Tetragonal AgIn2PS2 from first principles

This crystal was derived from AgIn2AsS2 (I-4m2; itself a constructed crystal) by replacing As by P.

Method
Structure relaxed by r2SCAN in the program VASP. Also run on that structure: the hybrid HSE06 (VASP).

Computing times, on virtual CPUs of a shared Intel Xeon server
Method | k-points | One run
r2SCAN (VASP) | 9×9×9 | not given
r2SCAN (GPAW) | 9×9×9 | 9.3 min on 8 CPUs
r2SCAN+D3(BJ) (GPAW) | 9×9×9 | 16 min on 4 CPUs
rMGGAC (VASP) | 9×9×9 | not given
Hartree-Fock (VASP) | 5×5×5 | not given
HSE06 (VASP) | 8×8×8 | not given
One run is the wall time to compute the 6-atom cell from scratch, at fixed geometry with those k-points, plus any analysis of its bands, orbitals and charges, which differs between methods. HSE06 (VASP) takes its exact exchange from every second k-point along each axis.

The formation energy's elemental references include orthorhombic P and the S8 molecule. A mobility here is the drift mobility that phonons alone allow, with no impurities, defects or alloy disorder; a Hall mobility can be 0.6 to 2 times that. It is from the Boltzmann equation at the r2SCAN geometry, with bands fitted to a separate HSE06 run and spin–orbit coupling added. The phonons and couplings are PBEsol's, as the program for them takes no meta-GGA. The phonons are adjusted to match the speeds of sound and zone-centre vibrations of r2SCAN (VASP), and PBEsol's permittivity is lowered by a rule tuned to measured ones. In tests with r2SCAN the mobility was 0.7 to 1.2 times the highest measured one for the purest crystals (Si, Ge, GaAs and InP). Across 33 crystals this ratio was typically 1.3, as it was with PBEsol, and between 0.8 and 5 in four cases out of five. A change of under about 10% can be numerical.

Properties
Property | r2SCAN | HSE06
Band gap (eV) | 0.59 | 1.21
Formation energy (eV/atom) | −0.496 | n/a
Volume per atom (Å³) | 25.00 | n/a
Electron mobility at 300 K (mean over directions), in cm²/(V s) | 865 | n/a

In r2SCAN the gap is direct; the valence edge is mainly S p and Ag d; the conduction edge is mainly In s and S s. Hartree-Fock typically makes a semiconductor's gap 5.9 eV too wide. Hartree-Fock in the program VASP disagrees on the band gap, giving 7.32 eV. PBEsol in the program Quantum ESPRESSO disagrees on the band gap, giving 0.08 eV.

Stability
At 0 K, r2SCAN finds no imaginary vibration at the zone centre.

Structure
The crystal is tetragonal, I-4m2 (No. 119), with a = 4.102 Å, c = 17.831 Å. Its sites are S 4f (1/2, 0, 0.0856); P 2c (0, 1/2, 1/4); Ag 2a (0, 0, 0); In 4e (0, 0, 0.3335).